Relaxed structures: Ir(001) on HfO2(100) (polar orthorhombic hafnia structure)

The metal film is strained to fit the substrate, and the learned potential PET-MAD placed it. DFT then relaxed the substrate's upper half and the film's two nearest planes, with the rest of the film rigid.

The substrate's slab alone (32 Hf and 64 O atoms), relaxed in r2SCAN+rVV10:
96
Lattice="10.0359 0 0 0 10.0897 0 0 0 28.3121" pbc="T T F"
O 0.029 1.264 5.5
O 5.047 1.264 5.5
O 0.029 6.309 5.5
O 5.047 6.309 5.5
O 2.472 3.974 5.725
O 7.49 3.974 5.725
O 2.472 9.019 5.725
O 7.49 9.019 5.725
Hf 1.206 2.541 6.446
Hf 6.223 2.541 6.446
Hf 1.206 7.586 6.446
Hf 6.223 7.586 6.446
Hf 3.811 0.1 6.627
Hf 8.829 0.1 6.627
Hf 3.811 5.145 6.627
Hf 8.829 5.145 6.627
O 2.745 1.667 7.285
O 7.763 1.667 7.285
O 2.745 6.712 7.285
O 7.763 6.712 7.285
O 0.121 3.818 7.59
O 5.139 3.818 7.59
O 0.121 8.863 7.59
O 5.139 8.863 7.59
O 0.131 1.307 8.073
O 5.149 1.307 8.073
O 0.131 6.352 8.073
O 5.149 6.352 8.073
O 2.789 4.288 8.456
O 7.807 4.288 8.456
O 2.789 9.333 8.456
O 7.807 9.333 8.456
Hf 3.814 2.564 9.026
Hf 8.832 2.564 9.026
Hf 3.814 7.609 9.026
Hf 8.832 7.609 9.026
Hf 1.154 0.035 9.335
Hf 6.172 0.035 9.335
Hf 1.154 5.08 9.335
Hf 6.172 5.08 9.335
O 2.147 1.829 9.875
O 7.165 1.829 9.875
O 2.147 6.874 9.875
O 7.165 6.874 9.875
O 4.814 3.781 10.414
O 9.832 3.781 10.414
O 4.814 8.826 10.414
O 9.832 8.826 10.414
O 4.814 1.259 10.576
O 9.832 1.259 10.576
O 4.814 6.303 10.576
O 9.832 6.303 10.576
O 2.162 4.322 11.085
O 7.18 4.322 11.085
O 2.162 9.367 11.085
O 7.18 9.367 11.085
Hf 1.156 2.553 11.652
Hf 6.173 2.553 11.652
Hf 1.156 7.598 11.652
Hf 6.173 7.598 11.652
Hf 3.812 0.032 11.956
Hf 8.83 0.032 11.956
Hf 3.812 5.077 11.956
Hf 8.83 5.077 11.956
O 2.783 1.749 12.531
O 7.801 1.749 12.531
O 2.783 6.794 12.531
O 7.801 6.794 12.531
O 0.133 3.827 12.91
O 5.151 3.827 12.91
O 0.133 8.872 12.91
O 5.151 8.872 12.91
O 0.118 1.291 13.398
O 5.136 1.291 13.398
O 0.118 6.336 13.398
O 5.136 6.336 13.398
O 2.741 4.177 13.69
O 7.758 4.177 13.69
O 2.741 9.222 13.69
O 7.758 9.222 13.69
Hf 3.81 2.615 14.357
Hf 8.828 2.615 14.357
Hf 3.81 7.66 14.357
Hf 8.828 7.66 14.357
Hf 1.206 0.012 14.536
Hf 6.223 0.012 14.536
Hf 1.206 5.057 14.536
Hf 6.223 5.057 14.536
O 2.475 1.442 15.259
O 7.493 1.442 15.259
O 2.475 6.487 15.259
O 7.493 6.487 15.259
O 0.027 3.782 15.482
O 5.045 3.782 15.482
O 0.027 8.827 15.482
O 5.045 8.827 15.482

The strained film alone (52 Ir atoms), relaxed in r2SCAN+rVV10:
52
Lattice="10.0359 0 0 0 10.0897 0 0 0 28.3121" pbc="T T F"
Ir 1.532 0.607 17.929
Ir 5.392 1.383 17.929
Ir 9.252 2.159 17.929
Ir 3.076 2.936 17.929
Ir 6.936 3.712 17.929
Ir 0.76 4.488 17.929
Ir 4.62 5.264 17.929
Ir 8.48 6.04 17.929
Ir 2.304 6.816 17.929
Ir 6.164 7.592 17.929
Ir 10.024 8.368 17.929
Ir 3.848 9.145 17.929
Ir 7.708 9.921 17.929
Ir 9.638 0.219 19.688
Ir 3.462 0.995 19.688
Ir 7.322 1.771 19.688
Ir 1.146 2.547 19.688
Ir 5.006 3.324 19.688
Ir 8.866 4.1 19.688
Ir 2.69 4.876 19.688
Ir 6.55 5.652 19.688
Ir 0.374 6.428 19.688
Ir 4.234 7.204 19.688
Ir 8.094 7.981 19.688
Ir 1.918 8.757 19.688
Ir 5.778 9.533 19.688
Ir 1.533 0.608 21.575
Ir 5.393 1.384 21.575
Ir 9.253 2.16 21.575
Ir 3.077 2.937 21.575
Ir 6.937 3.713 21.575
Ir 0.761 4.489 21.575
Ir 4.621 5.265 21.575
Ir 8.481 6.041 21.575
Ir 2.305 6.817 21.575
Ir 6.165 7.593 21.575
Ir 10.025 8.369 21.575
Ir 3.849 9.146 21.575
Ir 7.709 9.922 21.575
Ir 9.639 0.22 23.492
Ir 3.463 0.996 23.492
Ir 7.323 1.772 23.492
Ir 1.147 2.548 23.492
Ir 5.007 3.325 23.492
Ir 8.867 4.101 23.492
Ir 2.691 4.877 23.492
Ir 6.551 5.653 23.492
Ir 0.375 6.429 23.492
Ir 4.235 7.205 23.492
Ir 8.095 7.981 23.492
Ir 1.919 8.758 23.492
Ir 5.779 9.534 23.492
